Relaxed surfaces of Gd8K8N3H3O13 (R-3m)

Miller indices refer to the conventional cell with roughly a = 14.3 Å, c = 18.7 Å. A slab's termination, or an adsorbate's site, needn't be the most stable one. Unless it was free, the lattice is the bulk crystal's, which may come from another functional.

A (10-11) slab (16 Gd, 6 H, 16 K, 6 N and 26 O atoms, net moment 14 μB), relaxed in r2SCAN with the first 33 atoms held:
70
Lattice="10.3419 0 0 -0.5424 10.3276 0 0 0 24.0153" pbc="T T F"
O 2.056 2.996 10.642
O 6.915 8.117 10.642
N 9.873 0.445 10.727
O 4.464 5.578 10.65
H 9.137 1.143 10.814
Gd 1.938 0.645 10.892
Gd 4.376 3.22 10.856
K 1.662 5.808 10.887
Gd 6.813 5.789 10.856
K 4.086 8.363 10.887
Gd 9.257 8.359 10.892
K 6.9 0.477 11.038
K 9.685 3.412 11.038
O 4.268 0.877 11.108
O 6.72 3.436 11.061
O 9.147 6.02 11.108
O 1.257 8.62 11.121
O 2.043 0.54 13.239
O 4.464 3.133 13.22
O 6.905 5.706 13.22
O 9.367 8.259 13.239
Gd 4.357 0.772 13.439
K 9.528 0.772 13.439
Gd 6.813 3.348 13.421
K 1.662 3.381 13.439
K 4.086 5.936 13.439
Gd 9.257 5.936 13.439
K 6.51 8.491 13.439
Gd 1.359 8.523 13.457
O 6.672 1.004 13.639
O 9.147 3.612 13.639
O 1.267 6.166 13.658
O 3.709 8.739 13.658
H 7.084 0.696 7.204
H 9.469 3.213 7.205
H 2.013 0.51 7.525
H 9.393 8.29 7.525
N 7.442 0.226 8.045
N 9.965 2.886 8.045
K 4.634 0.504 8.245
K 9.54 5.673 8.243
K 7.007 3.164 8.304
O 2.096 5.429 8.319
O 4.489 7.949 8.319
K 1.725 8.175 8.306
Gd 9.753 0.559 8.403
Gd 1.927 3.192 8.439
Gd 4.323 5.711 8.441
Gd 6.714 8.236 8.439
N 1.884 0.697 8.533
N 9.201 8.41 8.533
O 4.268 3.357 8.561
O 6.67 5.889 8.56
O 6.937 3.231 15.693
O 4.475 0.654 15.758
O 9.382 5.825 15.757
O 1.497 8.395 15.755
Gd 6.805 0.846 15.864
Gd 9.312 3.488 15.864
Gd 1.425 6.026 15.863
Gd 3.857 8.589 15.863
O 1.221 3.782 15.998
O 3.67 6.331 16.019
O 6.087 8.911 15.998
K 1.736 0.907 16.094
K 4.11 3.488 16.092
K 6.532 6.041 16.092
K 8.985 8.547 16.094
N 9.138 1.142 16.246
H 9.522 0.778 17.128

A (11-20) slab (32 Gd, 12 H, 32 K, 12 N and 52 O atoms, net moment 28 μB), relaxed in r2SCAN with the first 52 atoms held:
140
Lattice="10.3419 0 0 1.0847 14.965 0 0 0 29.826" pbc="T T F"
H 0.662 2.201 12.755
H 10.764 12.764 12.755
O 5.336 5.301 13.127
Gd 2.987 5.595 13.124
K 8.138 5.631 13.115
O 0.652 5.937 13.1
O 10.774 9.028 13.1
K 3.289 9.334 13.115
Gd 8.44 9.37 13.124
O 6.091 9.664 13.127
N 10.269 1.636 13.174
Gd 7.862 1.894 13.155
O 5.532 2.211 13.152
O 5.895 12.754 13.152
Gd 3.565 13.071 13.155
N 1.158 13.329 13.174
K 2.9 1.873 13.377
K 8.527 13.092 13.377
O 8 0.347 14.943
O 7.757 3.435 14.928
K 0.271 3.741 14.913
Gd 5.442 3.741 14.913
O 3.128 4.047 14.898
O 2.884 7.135 14.883
Gd 0.542 7.482 14.869
K 5.713 7.482 14.876
O 8.542 7.83 14.883
O 8.299 10.918 14.898
K 0.814 11.224 14.913
Gd 5.984 11.224 14.913
O 3.67 11.53 14.928
O 3.427 14.618 14.943
Gd 0 0 14.957
K 5.171 0 14.95
K 7.985 5.61 16.449
K 3.442 9.355 16.449
O 10.232 1.545 16.726
K 2.747 1.851 16.711
Gd 7.898 1.887 16.702
O 5.548 2.181 16.699
O 5.352 5.271 16.674
Gd 3.022 5.589 16.671
N 0.616 5.847 16.652
N 10.811 9.118 16.652
Gd 8.404 9.376 16.671
O 6.074 9.694 16.674
O 5.878 12.783 16.699
Gd 3.529 13.078 16.702
K 8.68 13.114 16.711
O 1.195 13.42 16.726
H 10.222 5.282 17.071
H 1.205 9.683 17.071
K 10.504 3.769 7.575
K 5.67 7.766 7.731
O 7.623 3.493 7.932
Gd 5.412 3.754 8.034
O 3.207 4.046 7.95
Gd 0.569 7.644 8.047
O 8.67 7.853 7.96
O 2.8 7.422 8.057
H 11.269 13.604 8.569
H 0.102 1.163 8.832
K 8.505 12.947 9.221
K 2.693 2.013 9.38
Gd 2.994 5.684 9.436
K 8.139 5.663 9.422
N 1.403 13.322 9.433
O 5.361 5.335 9.536
O 0.618 6.002 9.471
N 10.238 1.84 9.587
O 5.483 2.304 9.61
K 3.311 9.377 9.62
Gd 7.912 2.128 9.66
O 10.768 9.007 9.667
Gd 8.334 9.145 9.716
O 5.88 12.81 9.703
O 6.134 9.431 9.79
Gd 3.691 13.066 9.756
K 0.821 11.151 11.066
K 5.241 0.012 11.193
Gd 10.34 0.027 11.173
N 7.918 0.297 11.187
K 10.614 3.928 11.205
O 8.36 10.903 11.29
Gd 6.048 11.19 11.279
O 3.658 11.566 11.318
H 8.8 14.273 11.338
N 3.53 14.686 11.316
H 2.926 0.611 11.355
O 7.754 3.469 11.391
Gd 5.364 3.767 11.425
O 3.108 4.071 11.379
O 2.868 7.18 11.401
K 5.663 7.437 11.414
Gd 0.595 7.481 11.432
O 8.532 7.751 11.401
Gd 0.053 -0.001 18.394
O 7.991 0.269 18.424
O 8.297 10.951 18.436
Gd 5.907 11.25 18.401
O 3.65 11.554 18.449
O 3.41 14.662 18.424
K 6.206 14.92 18.413
O 7.818 3.421 18.538
Gd 5.505 3.708 18.547
O 3.115 4.084 18.51
H 8.248 6.793 18.485
N 2.987 7.204 18.507
H 3.461 8.098 18.474
K 5.78 7.496 18.633
N 8.459 7.78 18.637
K 11.158 11.41 18.622
Gd 10.881 7.509 18.653
K 0.277 3.668 18.761
O 5.593 1.949 20.036
Gd 7.792 1.662 20.11
O 5.334 5.328 20.123
Gd 3.145 5.585 20.07
O 10.227 1.524 20.16
K 2.769 1.895 20.207
N 10.782 9.322 20.239
Gd 8.456 9.61 20.166
O 6.027 9.787 20.215
O 5.905 12.818 20.289
N 0.857 5.841 20.395
K 3.236 9.495 20.45
K 8.683 13.146 20.404
Gd 3.537 13.166 20.39
O 1.161 13.486 20.355
K 7.959 5.465 20.603
H 0.645 8.644 20.993
H 10.722 6.119 21.26
Gd 0.028 0.162 21.779
Gd 5.956 11.237 21.791
O 3.343 14.905 21.769
O 8.128 0.371 21.866
O 8.168 10.976 21.894
O 3.752 11.528 21.877
K 5.129 0.284 22.095
K 11.043 11.251 22.253

A (0001) slab (32 Gd, 12 H, 32 K, 12 N and 52 O atoms, net moment 24.5 μB), relaxed in r2SCAN with the first 54 atoms held:
140
Lattice="14.2369 0 0 -7.1185 12.3295 0 0 0 28.0022" pbc="T T F"
O 0 0 12.12
O -1.747 3.085 12.08
O 1.747 3.085 12.08
O -3.53 6.182 12.063
O 0 6.172 12.093
O 3.53 6.182 12.063
O -1.773 9.244 12.093
O 1.773 9.244 12.093
O -5.32 9.275 12.08
O 5.32 9.275 12.08
O -3.574 12.3 12.08
O 0 12.295 12.063
O 3.574 12.3 12.08
N 5.299 3.059 12.174
N 8.938 3.059 12.174
N 7.118 6.211 12.174
H 5.717 3.301 13.069
H 8.52 3.301 13.069
H 7.118 5.728 13.069
K 0 2.336 13.946
K -5.095 11.161 13.946
K 5.095 11.161 13.946
K 3.559 2.055 14.056
K 10.678 2.055 14.056
K -1.761 5.17 14.056
K 1.761 5.17 14.056
K -3.522 8.22 14.056
K 0 8.22 14.056
K 3.522 8.22 14.056
K 7.118 8.22 14.056
K -1.761 11.27 14.056
K 1.761 11.27 14.056
K 7.118 1.774 14.166
K 5.095 5.278 14.166
K 9.142 5.278 14.166
H 1.401 0.809 15.043
H 12.836 0.809 15.043
H 7.118 10.711 15.043
N 1.82 1.051 15.939
N 12.417 1.051 15.939
N 7.118 10.228 15.939
O 5.372 1.025 16.033
O 8.865 1.025 16.033
O 0 4.144 16.049
O 3.574 4.14 16.033
O 7.118 4.11 15.992
O 10.663 4.14 16.033
O -1.773 7.196 16.019
O 1.773 7.196 16.019
O 5.32 7.165 16.033
O 8.917 7.165 16.033
O -3.53 10.257 16.049
O 0 10.267 16.019
O 3.53 10.257 16.049
K 7.13 0.017 7.926
K 3.581 6.139 7.911
K 10.656 6.162 7.922
K 14.236 -0.001 8.045
K 3.62 0.102 8.049
K 10.598 0.138 8.044
K 1.93 3.082 8.042
K 12.326 3.085 8.048
K 0.004 6.169 7.991
K 5.397 9.141 8.046
K 8.825 9.122 8.043
K -1.778 9.245 7.998
K 1.78 9.238 7.992
H 6.877 2.486 8.813
H 8.643 4.715 8.811
H 5.834 5.131 8.815
N 7.137 1.964 9.66
O 0.003 2.064 9.714
O -1.736 5.163 9.7
O 1.738 5.158 9.703
N 5.256 5.162 9.664
N 8.966 5.199 9.659
O -3.517 8.244 9.699
O 0.001 8.219 9.715
O 3.52 8.246 9.702
O -5.335 11.294 9.724
O -1.781 11.252 9.699
O 1.778 11.252 9.699
O 5.329 11.3 9.717
O 3.491 2.003 9.831
O 10.754 2.024 9.836
O 7.108 8.303 9.83
Gd 7.12 4.11 10.836
Gd 8.897 1.036 10.948
Gd 3.567 4.107 10.946
Gd 8.891 7.187 10.946
Gd 1.78 1.029 11.035
Gd 5.327 1.02 10.972
Gd 12.454 1.027 11.036
Gd 0.006 4.118 10.953
Gd 10.69 4.104 10.972
Gd -1.779 7.191 10.984
Gd 1.781 7.191 10.983
Gd 5.337 7.205 10.97
Gd -3.555 10.265 10.954
Gd 0.001 10.274 10.984
Gd 3.55 10.275 10.953
Gd 7.12 10.273 11.035
Gd -3.536 6.172 17.118
Gd 3.541 6.18 17.118
Gd 0.003 12.306 17.119
Gd 7.117 12.328 17.157
Gd 3.695 0.028 17.293
Gd 10.533 0.015 17.296
Gd 8.866 3.098 17.346
Gd 1.867 3.201 17.29
Gd 12.369 3.179 17.304
Gd 5.296 9.12 17.306
Gd 8.958 9.111 17.293
Gd 5.372 3.108 17.355
Gd 7.121 6.126 17.351
Gd -0.003 6.183 17.357
Gd -1.762 9.239 17.359
Gd 1.765 9.235 17.356
O 3.56 2.059 18.176
O 10.67 2.053 18.179
O 7.127 8.216 18.178
O 7.118 1.98 18.287
O -1.852 5.177 18.297
O 1.852 5.183 18.298
O 5.275 5.177 18.29
O 8.965 5.172 18.286
O -3.553 8.131 18.298
O 3.562 8.137 18.299
O 0 8.219 18.266
O -1.715 11.349 18.295
O 1.697 11.337 18.299
N 0.008 1.94 18.437
N -5.408 11.356 18.427
N 5.453 11.355 18.455
H 0.269 1.806 19.417
H -5.588 11.232 19.426
H 5.427 11.608 19.446
K 7.113 0.045 20.187
K 3.601 6.148 20.187
K 10.646 6.131 20.186
